Relaxed surfaces of AuTiTa2 (P4/nmm)

Miller indices refer to the conventional cell with roughly a = 3.3 Å, c = 12.9 Å. A slab's termination, or an adsorbate's site, needn't be the most stable one. Unless it was free, the lattice is the bulk crystal's, which may come from another functional.

A (001) slab (2 Au, 4 Ta and 2 Ti atoms), relaxed in r2SCAN:
8
Lattice="3.3289 0 0 0 3.3289 0 0 0 25.7933" pbc="T T F"
Au 2.497 2.497 7.426
Ti 0.832 0.832 8.907
Ta 2.497 2.497 10.469
Ta 0.832 0.832 12.056
Ta 2.497 2.497 13.737
Ta 0.832 0.832 15.325
Ti 2.497 2.497 16.886
Au 0.832 0.832 18.367
